Relaxed structures from a DFT study of these cases:
- a 2-atom Ag cluster on W(110)
- a single Ag adatom on W(110)
- a 3-atom Ag cluster on W(110)
- a 4-atom Ag cluster on W(110)
- a 5-atom Ag cluster on W(110)
- a 6-atom Ag cluster on W(110)

They can include metastable forms and reference structures, such as a clean host or a free molecule. Learned potentials proposed many of the starting structures, and made any amorphous part.

A slab (Ag6W96), relaxed in PBEsol with the first 48 atoms held:
102
Lattice="10.9275 -7.7269 0 7.285 10.3025 0 0 0 25.1433" pbc="T T F"
W 7.285 -5.151 1.995
W 10.017 -5.151 1.995
W 3.643 -2.575 1.995
W 6.375 -2.575 1.995
W 9.106 -2.575 1.995
W 11.838 -2.575 1.995
W 0 0 1.995
W 2.732 0 1.995
W 5.464 0 1.995
W 8.195 0 1.995
W 10.927 0 1.995
W 13.659 0 1.995
W 1.821 2.575 1.995
W 4.553 2.575 1.995
W 7.285 2.575 1.995
W 10.017 2.575 1.995
W 12.749 2.575 1.995
W 15.481 2.575 1.995
W 3.643 5.151 1.995
W 6.375 5.151 1.995
W 9.106 5.151 1.995
W 11.838 5.151 1.995
W 5.464 7.727 1.995
W 8.195 7.727 1.995
W 9.106 -6.439 4.227
W 5.464 -3.863 4.227
W 8.195 -3.863 4.227
W 10.927 -3.863 4.227
W 1.821 -1.288 4.227
W 4.553 -1.288 4.227
W 7.285 -1.288 4.227
W 10.017 -1.288 4.227
W 12.749 -1.288 4.227
W 0.911 1.288 4.227
W 3.643 1.288 4.227
W 6.375 1.288 4.227
W 9.106 1.288 4.227
W 11.838 1.288 4.227
W 14.57 1.288 4.227
W 2.732 3.863 4.227
W 5.464 3.863 4.227
W 8.195 3.863 4.227
W 10.927 3.863 4.227
W 13.659 3.863 4.227
W 4.553 6.439 4.227
W 7.285 6.44 4.227
W 10.017 6.44 4.227
W 6.375 9.015 4.227
W 11.847 -2.573 6.444
W 8.195 0.009 6.445
W 10.923 -0.006 6.444
W 7.293 -5.14 6.452
W 10.019 -5.14 6.458
W 3.643 -2.576 6.468
W 6.384 -2.57 6.459
W 9.11 -2.571 6.459
W 0 0 6.468
W 2.729 -0.004 6.467
W 5.46 0.003 6.462
W 13.658 -0.008 6.453
W 16.389 0.001 6.467
W 1.826 2.573 6.462
W 4.552 2.573 6.459
W 7.281 2.58 6.458
W 10.01 2.571 6.453
W 12.742 2.566 6.454
W 15.474 2.565 6.451
W 3.648 5.149 6.458
W 9.108 5.149 6.467
W 11.831 5.142 6.451
W 6.377 5.155 6.459
W 8.197 7.729 6.47
W 9.108 -6.432 8.617
W 5.472 -3.862 8.62
W 10.963 -3.831 8.616
W 1.821 -1.288 8.625
W 4.558 -1.277 8.647
W 10.022 -1.28 8.604
W 12.755 -1.299 8.604
W 7.304 -1.245 8.616
W 11.811 1.249 8.615
W 14.541 1.241 8.648
W 0.919 1.296 8.647
W 3.641 1.286 8.622
W 6.367 1.298 8.617
W 9.094 1.29 8.604
W 10.893 3.822 8.649
W 13.65 3.847 8.589
W 2.744 3.86 8.617
W 5.465 3.864 8.616
W 8.192 3.866 8.62
W 4.556 6.436 8.62
W 7.288 6.443 8.622
W 8.232 -3.812 8.674
W 17.293 1.281 8.653
W 10.012 6.43 8.651
Ag 10.051 -5.256 10.834
Ag 6.234 -2.556 10.836
Ag 15.701 2.505 10.86
Ag 12.79 2.668 10.85
Ag 14.498 5.082 10.934
Ag 11.668 5.356 10.863

A slab (Ag6W96), relaxed in RPBE with the first 48 atoms held:
102
Lattice="11.0765 -7.8323 0 7.3843 10.443 0 0 0 25.4863" pbc="T T F"
W 7.384 -5.222 2.023
W 10.153 -5.222 2.023
W 3.692 -2.61 2.023
W 6.462 -2.61 2.023
W 9.231 -2.61 2.023
W 12 -2.61 2.023
W 0 0 2.023
W 2.769 0 2.023
W 5.538 0 2.023
W 8.307 0 2.023
W 11.076 0 2.023
W 13.846 0 2.023
W 1.846 2.61 2.023
W 4.615 2.61 2.023
W 7.384 2.61 2.023
W 10.153 2.61 2.023
W 12.923 2.61 2.023
W 15.692 2.61 2.023
W 3.693 5.222 2.023
W 6.462 5.222 2.023
W 9.231 5.222 2.023
W 12 5.222 2.023
W 5.538 7.832 2.023
W 8.307 7.832 2.023
W 9.231 -6.527 4.284
W 5.538 -3.916 4.284
W 8.307 -3.916 4.284
W 11.076 -3.916 4.284
W 1.846 -1.306 4.284
W 4.615 -1.306 4.284
W 7.384 -1.306 4.284
W 10.153 -1.306 4.284
W 12.923 -1.306 4.284
W 0.923 1.306 4.284
W 3.692 1.306 4.284
W 6.462 1.306 4.284
W 9.231 1.306 4.284
W 12 1.306 4.284
W 14.769 1.306 4.284
W 2.769 3.916 4.284
W 5.538 3.916 4.284
W 8.307 3.916 4.284
W 11.076 3.916 4.284
W 13.846 3.916 4.284
W 4.615 6.527 4.284
W 7.384 6.527 4.284
W 10.153 6.527 4.284
W 6.462 9.138 4.284
W 2.764 -0.008 6.547
W 16.615 0.012 6.531
W 1.84 2.602 6.548
W 15.688 2.615 6.549
W 3.7 5.23 6.546
W 6.465 5.229 6.537
W 9.234 5.217 6.547
W 8.302 7.824 6.53
W 11.07 7.824 6.546
W 7.381 10.436 6.544
W 7.386 -5.217 6.552
W 10.157 -5.224 6.562
W 6.458 -2.608 6.559
W 9.232 -2.61 6.564
W 12.002 -2.613 6.562
W 5.541 -0.002 6.56
W 8.305 0.004 6.561
W 11.078 -0.006 6.556
W 13.843 0.005 6.553
W 4.621 2.618 6.552
W 7.382 2.623 6.552
W 10.155 2.609 6.551
W 12.921 2.611 6.551
W 12.001 5.218 6.55
W 9.231 -6.526 8.737
W 8.315 -3.913 8.739
W 13.848 -3.895 8.75
W 10.156 -1.312 8.741
W 15.703 -1.273 8.727
W 3.684 1.291 8.711
W 9.227 1.306 8.734
W 12 1.308 8.737
W 14.761 1.318 8.733
W 17.537 1.309 8.72
W 8.308 3.914 8.73
W 11.081 3.912 8.732
W 13.843 3.918 8.734
W 7.385 6.528 8.708
W 10.157 6.52 8.727
W 12.923 6.525 8.736
W 9.211 9.112 8.74
W 11.083 -3.929 8.782
W 4.588 -1.337 8.774
W 7.378 -1.304 8.774
W 12.927 -1.295 8.761
W 0.9 1.266 8.767
W 6.472 1.338 8.785
W 5.554 3.951 8.777
Ag 12.77 -5.054 11.107
Ag 5.874 -0.266 11.089
Ag 2.83 -0.026 11.076
Ag 4.772 2.459 11.096
Ag 3.696 5.202 11.067
Ag 3.243 1.687 13.273

A slab (Ag6W96), relaxed in PBEsol with the first 48 atoms held:
102
Lattice="10.9275 -7.7269 0 7.285 10.3025 0 0 0 25.1433" pbc="T T F"
W 7.285 -5.151 1.995
W 10.017 -5.151 1.995
W 3.643 -2.575 1.995
W 6.375 -2.575 1.995
W 9.106 -2.575 1.995
W 11.838 -2.575 1.995
W 0 0 1.995
W 2.732 0 1.995
W 5.464 0 1.995
W 8.195 0 1.995
W 10.927 0 1.995
W 13.659 0 1.995
W 1.821 2.575 1.995
W 4.553 2.575 1.995
W 7.285 2.575 1.995
W 10.017 2.575 1.995
W 12.749 2.575 1.995
W 15.481 2.575 1.995
W 3.643 5.151 1.995
W 6.375 5.151 1.995
W 9.106 5.151 1.995
W 11.838 5.151 1.995
W 5.464 7.727 1.995
W 8.195 7.727 1.995
W 9.106 -6.439 4.227
W 5.464 -3.863 4.227
W 8.195 -3.863 4.227
W 10.927 -3.863 4.227
W 1.821 -1.288 4.227
W 4.553 -1.288 4.227
W 7.285 -1.288 4.227
W 10.017 -1.288 4.227
W 12.749 -1.288 4.227
W 0.911 1.288 4.227
W 3.643 1.288 4.227
W 6.375 1.288 4.227
W 9.106 1.288 4.227
W 11.838 1.288 4.227
W 14.57 1.288 4.227
W 2.732 3.863 4.227
W 5.464 3.863 4.227
W 8.195 3.863 4.227
W 10.927 3.863 4.227
W 13.659 3.863 4.227
W 4.553 6.439 4.227
W 7.285 6.44 4.227
W 10.017 6.44 4.227
W 6.375 9.015 4.227
W 16.391 0.012 6.442
W 6.379 5.16 6.444
W 8.19 7.719 6.439
W 10.02 -5.153 6.472
W 7.287 -5.146 6.46
W 6.372 -2.573 6.468
W 9.107 -2.575 6.474
W 11.837 -2.577 6.469
W 2.726 -0.008 6.454
W 5.467 -0.002 6.468
W 8.193 0.002 6.471
W 10.928 -0.007 6.465
W 13.656 0.005 6.462
W 1.813 2.566 6.453
W 4.561 2.583 6.455
W 7.284 2.587 6.459
W 10.019 2.573 6.459
W 12.747 2.575 6.46
W 15.477 2.581 6.458
W 9.11 5.147 6.455
W 11.84 5.147 6.458
W 3.65 5.161 6.452
W 10.921 7.718 6.453
W 7.281 10.296 6.454
W 9.106 -6.437 8.62
W 8.201 -3.857 8.622
W 13.661 -3.844 8.607
W 4.521 -1.33 8.648
W 10.017 -1.295 8.624
W 12.754 -1.28 8.646
W 15.493 -1.249 8.613
W 3.639 1.275 8.578
W 9.104 1.289 8.618
W 11.838 1.287 8.619
W 14.561 1.301 8.616
W 17.297 1.291 8.604
W 8.201 3.862 8.612
W 10.934 3.858 8.614
W 13.656 3.866 8.616
W 7.286 6.442 8.591
W 10.021 6.428 8.609
W 12.749 6.437 8.619
W 9.08 8.978 8.621
W 10.937 -3.878 8.668
W 7.272 -1.281 8.663
W 0.883 1.244 8.653
W 6.394 1.328 8.662
W 5.489 3.913 8.652
Ag 2.783 -0.008 10.847
Ag 3.635 5.074 10.844
Ag 12.689 -5.009 10.881
Ag 5.674 -0.185 10.875
Ag 4.713 2.461 10.866
Ag 3.258 1.637 12.938
